Relaxed structures from a DFT study of interstitial H near the interface of monoclinic ZrO2(001) on amorphous SiO2

They can include metastable forms and reference structures, such as a clean host or a free molecule. Learned potentials proposed many of the starting structures, and made any amorphous part.

A periodic cell (HO178Si39Zr50, net moment 1 μB), relaxed in r2SCAN:
268
Lattice="11.5549 0 0 0.1303 11.6515 0 0 0 26.6745" pbc="T T T"
O 0.546 4.124 0.048
O 10.582 1.858 0.107
O 2.888 8.715 0.078
O 8.015 8.92 0.098
O 3.463 11.419 0.051
O 1.173 6.807 0.2
O 6.215 4.196 0.294
O 2.784 2.298 0.491
O 9.741 5.352 0.539
O 0.585 9.388 0.489
O 7.494 0.276 0.625
O 5.476 7.077 0.739
Zr 5.72 11.493 0.669
Zr 3.549 6.831 0.972
Zr 10.074 9.083 0.984
Zr 0.79 2.255 1.242
Zr 7.825 4.527 1.231
Zr 9.185 0.785 1.407
Zr 4.765 3.223 1.38
Zr 2.415 10.186 1.538
Zr 0.137 5.633 1.592
Zr 6.865 8.041 1.655
O 1.191 0.322 1.785
O 8.373 2.712 1.828
O 3.656 4.934 1.76
O 5.917 9.811 1.887
O 10.738 7.428 2.031
O 5.495 1.472 2.365
O 10.194 10.778 2.418
O 7.795 6.217 2.465
O 0.907 3.814 2.56
O 3.3 8.446 2.568
O 8.677 8.729 2.73
O 10.895 1.756 2.766
O 6.338 4.048 2.825
O 1.725 6.326 2.819
O 3.896 11.063 2.754
O 3.53 2.874 3.221
O 10.402 5.157 3.245
O 8.174 0.549 3.305
O 1.242 9.821 3.276
O 5.896 7.636 3.473
Zr 0.199 0.005 3.687
Zr 7.207 2.328 3.704
Zr 2.634 4.658 3.733
Zr 9.572 7.032 3.741
Zr 4.865 9.43 3.746
Zr 3.976 1.077 4.011
Zr 1.78 8.008 4.144
Zr 8.722 10.373 4.115
Zr 10.937 3.388 4.186
Zr 6.356 5.742 4.174
O 1.944 0.784 4.429
O 8.928 3.032 4.546
O 4.359 5.405 4.504
O 6.689 10.097 4.494
O 11.331 7.589 4.607
O 5.892 1.313 5.049
O 1.308 3.662 5.131
O 8.287 5.927 5.127
O 10.604 10.636 5.079
O 3.661 8.328 5.176
O 4.381 10.827 5.349
O 11.246 1.466 5.383
O 6.64 3.799 5.402
O 2.089 6.124 5.447
O 9.033 8.413 5.403
O 3.618 2.086 5.914
O 1.368 9.069 5.943
O 10.581 4.432 6
O 5.98 6.708 6.037
O 8.32 11.375 5.976
Zr 1.605 1.75 6.334
Zr 6.263 11.176 6.26
Zr 8.531 4.077 6.401
Zr 3.967 6.416 6.413
Zr 10.933 8.678 6.39
Zr 9.975 0.403 6.755
Zr 5.345 2.804 6.755
Zr 0.776 5.104 6.831
Zr 7.815 7.214 6.838
Zr 3.128 9.723 6.777
O 2.201 11.548 7.099
O 9.055 2.232 7.195
O 4.427 4.592 7.211
O 6.941 9.249 7.153
O 11.419 6.923 7.302
H 7.807 9.601 7.41
O 6.238 1.08 7.687
O 10.985 10.359 7.702
O 1.67 3.383 7.755
O 4.08 8.036 7.804
O 8.782 5.641 7.896
O 4.9 10.57 7.942
O 0.115 1.286 8.008
O 7.056 3.618 8.048
O 2.483 5.972 8.101
O 9.41 8.28 8.073
O 8.874 0.045 8.567
O 4.28 2.441 8.583
O 2.031 9.362 8.551
O 11.285 4.757 8.711
O 6.729 7.072 8.719
Zr 1.118 11.206 8.945
Zr 8.002 1.888 8.97
Zr 3.352 4.25 9.05
Zr 5.702 8.849 9.056
Zr 10.318 6.578 9.152
Zr 4.749 0.603 9.323
Zr 0.17 2.922 9.434
Zr 7.168 5.227 9.492
Zr 2.514 7.611 9.517
Zr 9.506 9.9 9.45
O 2.754 0.213 9.739
O 7.469 9.591 9.772
O 9.738 2.417 9.975
O 5.152 4.895 9.957
O 0.562 7.158 10.017
O 6.64 0.836 10.303
O 11.38 10.212 10.286
O 2.039 3.198 10.372
O 9.028 5.445 10.525
O 4.468 7.793 10.464
O 0.492 0.989 10.623
O 7.419 3.309 10.606
O 5.194 10.302 10.583
O 2.873 5.639 10.717
O 9.791 7.999 10.81
O 4.362 1.637 11.12
O 2.141 8.932 11.183
O 9.05 11.054 11.206
O 11.347 3.903 11.345
Zr 2.348 1.21 11.609
O 6.754 6.178 11.622
Zr 9.298 3.658 11.687
Zr 4.761 5.94 11.736
Zr 7.132 10.541 11.677
Zr 0.139 8.332 11.807
Zr 10.711 0 11.925
Zr 6.187 2.211 11.853
Zr 3.887 9.541 11.987
Zr 1.573 4.63 12.114
O 7.603 8.824 12.435
O 3.08 11.241 12.442
Zr 8.496 7.08 12.462
O 5.041 3.859 12.596
O 1.497 6.947 12.659
O 11.068 9.927 12.785
O 9.709 1.66 12.935
O 2.572 2.905 12.933
O 7.269 0.683 12.961
O 7.668 3.094 13.135
O 4.035 7.782 13.105
O 0.718 0.639 13.238
O 9.448 4.957 13.211
O 5.527 10.598 13.167
O 10.587 7.108 13.266
O 3.318 5.449 13.379
Si 4.03 3.084 13.631
O 4.789 1.575 13.686
Si 8.297 1.723 13.743
O 0.496 4.832 13.741
Si 2.746 6.944 13.683
Si 10.689 5.625 14.032
Si 5.063 0.034 14.319
O 1.6 9.884 14.339
O 8.184 7.01 14.461
Si 0.856 11.364 14.553
O 3.915 3.523 15.137
O 3.965 11.081 15.142
O 10.9 11.116 15.138
O 2.302 7.467 15.159
O 8.214 1.695 15.369
O 6.152 0.251 15.48
O 10.516 5.431 15.633
Si 1.621 8.866 15.623
O 9.063 9.207 15.644
O 1.556 0.38 15.795
Si 8.347 7.75 15.871
O 11.629 8.745 16.068
Si 10.451 9.879 16.1
Si 6.901 1.393 16.326
Si 2.949 11.185 16.378
O 6.002 2.743 16.539
O 6.888 7.921 16.525
Si 4.607 3.592 16.58
O 2.481 9.664 16.758
O 4.77 5.171 16.875
O 9.18 6.993 17.072
Si 10.387 5.923 17.164
O 3.467 0.307 17.627
O 3.514 2.969 17.586
O 0.222 6.611 17.63
O 10.316 10.469 17.583
O 4.66 7.746 17.723
O 7.224 0.774 17.785
Si 6.164 8.373 17.879
Si 4.255 6.196 18.026
O 6.38 9.966 17.975
O 10.133 4.767 18.316
O 2.678 6.075 18.275
Si 3.094 1.67 18.433
O 1.518 1.646 18.755
Si 7.081 11.17 18.803
Si 1.235 6.458 18.872
Si 10.137 10.725 19.154
O 5.058 5.709 19.341
O 6.726 7.754 19.284
O 10.791 0.43 19.549
O 8.534 10.804 19.451
O 1.333 7.841 19.683
O 4.003 1.727 19.75
Si 10.828 4.446 19.78
O 0.654 5.299 19.844
Si 0.396 1.49 19.92
O 11.19 2.9 20.037
O 10.841 9.52 19.986
O 5.994 11.479 19.96
Si 6.221 6.481 20.145
O 7.465 5.5 20.399
O 1.83 10.253 20.513
Si 0.734 9.045 20.551
Si 4.848 0.796 20.755
O 9.872 4.86 21.024
O 1.192 1.026 21.28
O 3.696 0.009 21.625
O 5.856 1.752 21.569
Si 8.397 5.029 21.633
O 5.542 6.872 21.576
Si 2.218 11.356 21.654
O 5.279 4.25 22.057
O 0.555 8.598 22.103
O 7.794 3.61 22.208
Si 6.283 3.034 22.431
Si 5.093 5.748 22.655
O 8.362 6.199 22.78
O 1.739 10.711 23.089
O 3.591 5.867 23.179
Si 0.763 9.436 23.47
O 6.077 2.512 23.959
O 6.056 5.884 23.951
O 10.889 9.923 24.029
Si 7.461 6.643 24.072
O 7.207 8.218 24.309
O 10.196 0.715 24.399
O 1.709 4.721 24.403
O 11.332 3.005 24.474
O 8.374 10.482 24.541
O 3.541 1.459 24.629
Si 3.224 5.204 24.621
O 1.345 8.478 24.636
O 10.787 5.526 24.813
Si 9.896 10.866 24.864
Si 4.818 2.456 24.951
O 4.15 3.919 25.003
Si 0.333 4.388 25.115
Si 11.179 1.626 25.261
Si 7.362 9.482 25.334
O 8.216 6.07 25.396
O 1.123 1.06 25.695
O 3.447 6.25 25.779
Si 9.773 6.254 25.838
O 6.026 10.272 25.753
Si 2.755 1.098 26.008
O 10.217 7.768 26.06
Si 1.387 8.289 26.237
O 5.25 1.853 26.41
O 10.044 10.861 26.485

A periodic cell (HO178Si39Zr50, charge -1), relaxed in r2SCAN:
268
Lattice="11.5549 0 0 0.1303 11.6515 0 0 0 26.6745" pbc="T T T"
O 3.466 11.406 0.048
O 10.589 1.846 0.109
O 0.542 4.115 0.053
O 2.886 8.698 0.087
O 8.009 8.9 0.109
O 1.165 6.793 0.196
O 6.22 4.182 0.292
O 2.778 2.286 0.484
O 9.736 5.347 0.538
O 0.582 9.378 0.491
O 7.491 0.259 0.637
Zr 5.715 11.481 0.698
O 5.468 7.051 0.777
Zr 3.538 6.812 0.997
Zr 10.072 9.073 0.997
Zr 7.824 4.513 1.242
Zr 0.791 2.248 1.25
Zr 9.182 0.78 1.42
Zr 4.773 3.207 1.392
Zr 2.421 10.174 1.546
Zr 0.131 5.626 1.602
Zr 6.863 8.022 1.682
O 1.195 0.31 1.774
O 8.384 2.706 1.829
O 3.644 4.907 1.75
O 5.91 9.788 1.888
O 10.735 7.419 2.034
O 5.496 1.449 2.362
O 10.193 10.765 2.417
O 7.797 6.197 2.479
O 0.899 3.808 2.561
O 3.305 8.429 2.577
O 8.679 8.717 2.742
O 10.899 1.744 2.765
O 6.334 4.029 2.823
O 1.731 6.316 2.811
O 3.902 11.046 2.751
O 3.534 2.857 3.22
O 10.396 5.158 3.248
O 8.19 0.552 3.313
O 1.241 9.804 3.266
O 5.919 7.632 3.509
Zr 7.21 2.324 3.737
Zr 2.636 4.639 3.736
Zr 0.34 11.646 3.682
Zr 9.562 7.026 3.762
Zr 4.865 9.412 3.763
Zr 3.991 1.057 4.03
Zr 8.727 10.376 4.129
Zr 10.92 3.386 4.193
Zr 6.366 5.712 4.203
Zr 1.777 7.996 4.155
O 1.941 0.763 4.419
O 4.351 5.412 4.483
O 6.702 10.097 4.471
O 8.934 3.024 4.56
O 11.319 7.586 4.612
O 5.893 1.311 5.051
O 1.301 3.656 5.129
O 10.626 10.643 5.079
O 8.271 5.979 5.155
O 3.652 8.31 5.184
O 11.244 1.472 5.376
O 6.659 3.8 5.384
O 2.077 6.113 5.44
O 9.042 8.452 5.416
O 4.389 10.8 5.352
O 3.588 2.058 5.894
O 1.354 9.071 5.934
O 10.573 4.43 6.004
O 8.337 11.375 5.983
O 5.972 6.639 6.075
Zr 1.611 1.742 6.334
Zr 6.291 11.037 6.314
Zr 3.947 6.38 6.427
Zr 10.935 8.677 6.41
Zr 8.537 4.09 6.469
Zr 9.993 0.425 6.715
Zr 5.365 2.738 6.743
Zr 0.78 5.082 6.832
Zr 7.745 7.374 6.838
Zr 3.125 9.713 6.786
O 4.319 4.528 7.14
O 6.776 9.201 7.131
O 2.158 11.533 7.088
O 9.014 2.216 7.177
O 11.446 6.909 7.295
O 6.279 1.006 7.718
O 10.911 10.375 7.726
O 1.631 3.356 7.758
O 8.7 5.753 7.838
O 4.028 8.01 7.814
O 0.061 1.268 8.022
O 6.837 3.698 7.953
O 4.808 10.583 7.965
O 2.457 5.949 8.101
O 9.459 8.242 8.088
H 7.99 11.407 8.41
O 1.989 9.348 8.537
O 8.767 0.041 8.587
O 4.276 2.404 8.557
O 11.225 4.725 8.691
O 6.737 7.101 8.726
Zr 1.122 11.201 8.948
Zr 7.958 2.126 8.971
Zr 3.361 4.223 9.034
Zr 5.737 8.862 8.993
Zr 10.336 6.548 9.142
Zr 4.768 0.593 9.336
Zr 0.142 2.898 9.461
Zr 7.22 5.191 9.464
Zr 2.528 7.6 9.51
Zr 9.535 9.783 9.492
O 2.754 0.198 9.738
O 7.491 9.64 9.745
O 5.135 4.901 9.924
O 0.548 7.162 10.015
O 9.756 2.312 10.095
O 6.667 0.865 10.312
O 11.396 10.209 10.286
O 2.026 3.193 10.365
O 4.462 7.797 10.452
O 0.515 0.983 10.626
O 9.067 5.511 10.563
O 5.227 10.305 10.575
O 7.355 3.401 10.661
O 2.853 5.641 10.701
O 9.796 8.044 10.791
O 4.353 1.658 11.11
O 2.152 8.937 11.167
O 9.075 11.029 11.204
O 11.346 3.933 11.337
Zr 2.369 1.2 11.606
O 6.759 6.186 11.648
Zr 9.288 3.683 11.672
Zr 4.78 5.932 11.692
Zr 7.147 10.567 11.668
Zr 0.165 8.358 11.806
Zr 10.706 0.037 11.912
Zr 6.2 2.186 11.863
Zr 3.914 9.531 11.962
Zr 1.586 4.629 12.096
Zr 8.49 7.083 12.447
O 7.609 8.83 12.408
O 3.099 11.228 12.438
O 5.053 3.86 12.592
O 1.505 6.974 12.663
O 11.087 9.953 12.78
O 2.577 2.905 12.93
O 7.303 0.661 12.996
O 9.744 1.647 12.986
O 7.694 3.08 13.137
O 4.048 7.8 13.11
O 0.734 0.636 13.237
O 9.46 4.948 13.228
O 10.589 7.112 13.244
O 5.538 10.593 13.17
O 3.328 5.457 13.356
Si 4.039 3.089 13.615
O 4.796 1.573 13.685
O 0.517 4.846 13.735
Si 2.765 6.95 13.67
Si 8.321 1.717 13.759
Si 10.706 5.633 14.016
Si 5.068 0.031 14.312
O 1.606 9.871 14.335
O 8.18 7.008 14.458
Si 0.854 11.349 14.537
O 3.923 3.523 15.127
O 3.968 11.082 15.14
O 10.904 11.101 15.143
O 2.32 7.455 15.159
O 8.214 1.701 15.39
O 6.145 0.251 15.49
O 10.548 5.457 15.627
Si 1.631 8.851 15.614
O 9.066 9.195 15.661
O 1.548 0.364 15.791
Si 8.34 7.738 15.867
O 11.637 8.726 16.06
Si 10.461 9.862 16.098
Si 6.899 1.392 16.33
Si 2.945 11.175 16.367
O 6.881 7.919 16.525
O 5.996 2.739 16.558
Si 4.6 3.586 16.572
O 2.485 9.652 16.754
O 4.761 5.163 16.882
O 9.157 6.97 17.074
Si 10.384 5.923 17.157
O 3.454 0.294 17.626
O 3.5 2.961 17.574
O 10.334 10.445 17.588
O 0.196 6.632 17.659
O 4.651 7.741 17.723
O 7.22 0.769 17.792
Si 6.156 8.367 17.876
Si 4.241 6.192 18.023
O 6.371 9.959 17.982
O 10.139 4.751 18.3
O 2.661 6.074 18.265
Si 3.088 1.661 18.423
O 1.513 1.643 18.759
Si 7.08 11.163 18.802
Si 1.226 6.455 18.881
Si 10.139 10.71 19.153
O 5.032 5.71 19.348
O 6.712 7.746 19.285
O 8.535 10.79 19.445
O 10.789 0.417 19.552
O 4.004 1.72 19.737
O 1.339 7.828 19.708
Si 10.821 4.436 19.77
O 0.65 5.285 19.844
Si 0.391 1.482 19.92
O 11.178 2.89 20.037
O 10.841 9.509 19.996
O 5.999 11.473 19.968
Si 6.202 6.476 20.146
O 7.445 5.489 20.392
O 1.827 10.248 20.517
Si 0.734 9.038 20.563
Si 4.845 0.794 20.75
O 9.857 4.856 21.006
O 1.187 1.022 21.281
O 3.693 0.009 21.619
O 5.847 1.756 21.564
Si 8.385 5.027 21.624
O 5.533 6.868 21.58
Si 2.215 11.352 21.657
O 5.271 4.248 22.06
O 0.556 8.595 22.114
O 7.786 3.608 22.205
Si 6.275 3.032 22.435
Si 5.086 5.746 22.663
O 8.352 6.202 22.764
O 1.741 10.708 23.091
O 3.587 5.868 23.189
Si 0.763 9.434 23.482
O 6.075 2.502 23.958
O 6.058 5.879 23.951
O 10.889 9.922 24.03
Si 7.462 6.643 24.069
O 7.203 8.215 24.312
O 10.189 0.708 24.404
O 1.71 4.712 24.409
O 11.336 2.994 24.477
O 8.373 10.469 24.55
O 3.542 1.449 24.628
Si 3.224 5.199 24.634
O 1.349 8.477 24.642
O 10.789 5.516 24.813
Si 9.892 10.859 24.874
Si 4.817 2.446 24.958
O 4.153 3.912 24.993
Si 0.333 4.378 25.122
Si 11.181 1.614 25.265
O 8.223 6.061 25.381
Si 7.358 9.474 25.351
O 1.124 1.036 25.678
O 3.45 6.242 25.79
Si 9.775 6.249 25.839
O 6.024 10.265 25.763
Si 2.753 1.083 26.008
O 10.217 7.764 26.055
Si 1.385 8.278 26.246
O 5.251 1.844 26.412
O 10.043 10.85 26.49

A periodic cell (HO178Si39Zr50, net moment 1 μB), relaxed in r2SCAN:
268
Lattice="11.5549 0 0 0.1303 11.6515 0 0 0 26.6745" pbc="T T T"
O 0.538 4.121 0.047
O 10.579 1.855 0.102
O 2.885 8.706 0.084
O 8.006 8.913 0.107
O 3.459 11.412 0.05
O 1.166 6.803 0.197
O 6.202 4.188 0.293
O 2.779 2.291 0.491
O 9.734 5.35 0.542
O 0.581 9.384 0.488
O 7.488 0.265 0.633
Zr 5.714 11.486 0.672
O 5.469 7.055 0.779
Zr 3.537 6.82 0.982
Zr 10.07 9.081 0.986
Zr 0.785 2.254 1.236
Zr 7.813 4.524 1.229
Zr 9.179 0.789 1.407
Zr 4.758 3.214 1.382
Zr 2.415 10.181 1.539
Zr 0.128 5.633 1.59
Zr 6.861 8.038 1.671
O 1.186 0.316 1.776
O 8.369 2.714 1.82
O 3.635 4.918 1.757
O 5.898 9.798 1.886
O 10.732 7.428 2.034
O 5.493 1.464 2.366
O 10.187 10.778 2.418
O 7.793 6.209 2.472
O 0.897 3.815 2.555
O 3.298 8.438 2.577
O 8.676 8.729 2.742
O 10.893 1.755 2.759
O 6.329 4.045 2.824
O 1.719 6.324 2.818
O 3.888 11.056 2.759
O 3.53 2.866 3.228
O 10.393 5.164 3.246
O 8.182 0.562 3.309
O 1.233 9.811 3.269
O 5.916 7.641 3.51
Zr 0.202 0.001 3.673
Zr 7.189 2.323 3.713
Zr 2.632 4.649 3.729
Zr 9.56 7.032 3.745
Zr 4.856 9.42 3.755
Zr 3.982 1.064 4.023
Zr 1.769 8.004 4.146
Zr 8.722 10.387 4.12
Zr 10.923 3.392 4.172
Zr 6.358 5.729 4.184
O 1.933 0.777 4.424
O 8.921 3.042 4.545
O 4.348 5.422 4.491
O 6.696 10.108 4.471
O 11.31 7.595 4.613
O 5.88 1.319 5.052
O 1.292 3.659 5.127
O 8.263 5.98 5.147
O 10.614 10.649 5.082
O 3.644 8.313 5.184
O 11.229 1.476 5.374
O 6.65 3.799 5.39
O 2.073 6.115 5.444
O 9.028 8.454 5.418
O 4.381 10.803 5.354
O 3.588 2.063 5.911
O 1.344 9.072 5.938
O 10.561 4.433 5.991
O 8.328 11.395 5.984
O 5.979 6.643 6.085
Zr 1.599 1.743 6.329
Zr 6.28 11.048 6.302
Zr 8.529 4.089 6.406
Zr 3.942 6.391 6.423
Zr 10.927 8.677 6.405
Zr 9.985 0.43 6.709
Zr 5.349 2.755 6.738
Zr 0.772 5.084 6.819
Zr 7.739 7.393 6.828
Zr 3.112 9.718 6.78
O 6.769 9.209 7.13
O 2.144 11.535 7.087
O 9.024 2.252 7.196
O 4.346 4.545 7.156
O 11.43 6.904 7.292
O 6.259 1.028 7.708
O 10.889 10.376 7.729
O 1.63 3.361 7.757
O 8.65 5.712 7.823
O 4.019 8.018 7.812
O 0.054 1.27 8.017
O 6.915 3.69 7.979
O 4.802 10.595 7.965
O 2.455 5.949 8.099
O 9.442 8.223 8.092
H 7.993 11.358 8.383
O 1.979 9.352 8.54
O 8.748 0.042 8.587
O 4.281 2.426 8.568
O 11.212 4.719 8.675
O 6.726 7.112 8.736
Zr 1.104 11.202 8.947
Zr 7.929 2.084 8.982
Zr 3.346 4.231 9.038
Zr 5.715 8.878 8.993
Zr 10.325 6.531 9.134
Zr 4.741 0.601 9.334
Zr 0.139 2.9 9.451
Zr 7.176 5.237 9.489
Zr 2.514 7.605 9.508
Zr 9.523 9.768 9.501
O 2.729 0.223 9.728
O 7.474 9.654 9.739
O 5.125 4.914 9.927
O 9.721 2.384 10.025
O 0.53 7.15 10.01
O 6.645 0.872 10.312
O 11.383 10.201 10.292
O 2.018 3.197 10.366
O 4.451 7.804 10.45
O 9.046 5.47 10.526
O 0.479 0.985 10.627
O 7.362 3.384 10.643
O 5.207 10.312 10.573
O 2.847 5.644 10.709
O 9.776 8.028 10.788
O 4.339 1.647 11.119
O 2.137 8.921 11.17
O 9.06 11.028 11.203
O 11.333 3.915 11.34
Zr 2.34 1.205 11.611
O 6.748 6.179 11.624
Zr 9.284 3.667 11.694
Zr 4.752 5.947 11.709
Zr 7.128 10.567 11.669
Zr 0.15 8.339 11.809
Zr 10.699 0.007 11.929
Zr 6.175 2.201 11.869
Zr 3.899 9.53 11.966
Zr 1.569 4.629 12.107
O 7.583 8.828 12.402
O 3.069 11.223 12.417
Zr 8.471 7.085 12.468
O 5.03 3.865 12.589
O 1.49 6.961 12.671
O 11.066 9.924 12.785
O 2.561 2.906 12.933
O 7.278 0.671 12.978
O 9.715 1.657 12.952
O 7.67 3.084 13.139
O 4.036 7.783 13.098
O 0.717 0.635 13.241
O 9.436 4.957 13.22
O 10.571 7.108 13.244
O 5.516 10.604 13.163
O 3.31 5.452 13.367
Si 4.021 3.095 13.625
O 4.783 1.581 13.682
O 0.489 4.838 13.734
Si 2.748 6.947 13.682
Si 8.301 1.717 13.754
Si 10.683 5.631 14.024
Si 5.056 0.038 14.317
O 1.598 9.885 14.341
O 8.164 7.017 14.46
Si 0.851 11.363 14.556
O 3.908 3.527 15.134
O 3.953 11.093 15.138
O 10.894 11.111 15.14
O 2.313 7.469 15.161
O 8.21 1.695 15.38
O 6.142 0.255 15.481
O 10.512 5.444 15.626
Si 1.623 8.866 15.623
O 9.062 9.201 15.641
O 1.544 0.38 15.801
Si 8.336 7.75 15.874
O 11.63 8.739 16.064
Si 10.45 9.871 16.099
Si 6.892 1.396 16.329
Si 2.942 11.189 16.379
O 5.995 2.748 16.537
O 6.879 7.927 16.528
Si 4.6 3.597 16.577
O 2.48 9.666 16.759
O 4.762 5.175 16.873
O 9.166 6.988 17.072
Si 10.379 5.924 17.16
O 3.461 0.311 17.628
O 3.509 2.973 17.585
O 0.211 6.613 17.63
O 10.311 10.45 17.586
O 4.651 7.75 17.725
O 7.21 0.779 17.789
Si 6.154 8.377 17.883
Si 4.246 6.199 18.025
O 6.371 9.969 17.978
O 10.128 4.764 18.309
O 2.668 6.079 18.273
Si 3.09 1.675 18.433
O 1.514 1.654 18.756
Si 7.073 11.173 18.806
Si 1.225 6.458 18.871
Si 10.13 10.724 19.154
O 5.048 5.712 19.341
O 6.716 7.756 19.287
O 8.528 10.808 19.45
O 10.787 0.43 19.535
O 1.319 7.841 19.682
O 3.999 1.731 19.75
Si 10.82 4.445 19.775
O 0.646 5.297 19.84
Si 0.388 1.49 19.916
O 11.178 2.899 20.037
O 10.832 9.525 19.998
O 5.987 11.479 19.965
Si 6.21 6.483 20.146
O 7.455 5.501 20.4
O 1.824 10.25 20.514
Si 0.726 9.045 20.554
Si 4.84 0.798 20.757
O 9.863 4.862 21.018
O 1.181 1.024 21.277
O 3.686 0.011 21.625
O 5.847 1.751 21.574
Si 8.389 5.029 21.631
O 5.533 6.871 21.579
Si 2.209 11.355 21.654
O 5.271 4.249 22.059
O 0.553 8.594 22.106
O 7.787 3.609 22.207
Si 6.277 3.034 22.433
Si 5.085 5.747 22.658
O 8.355 6.197 22.781
O 1.731 10.712 23.089
O 3.585 5.867 23.184
Si 0.759 9.434 23.472
O 6.074 2.513 23.962
O 6.05 5.88 23.953
O 10.884 9.916 24.031
Si 7.455 6.638 24.074
O 7.203 8.213 24.315
O 10.192 0.709 24.397
O 1.704 4.725 24.407
O 11.33 3.001 24.47
O 8.37 10.475 24.547
O 3.538 1.452 24.628
Si 3.221 5.202 24.626
O 1.346 8.478 24.637
O 10.779 5.522 24.814
Si 9.892 10.861 24.866
Si 4.814 2.451 24.953
O 4.141 3.913 25.003
Si 0.326 4.385 25.114
Si 11.175 1.622 25.256
Si 7.358 9.476 25.34
O 8.208 6.062 25.398
O 1.119 1.057 25.691
O 3.45 6.245 25.786
Si 9.765 6.25 25.839
O 6.021 10.267 25.756
Si 2.751 1.092 26.007
O 10.208 7.766 26.061
Si 1.384 8.285 26.238
O 5.245 1.845 26.411
O 10.04 10.858 26.486
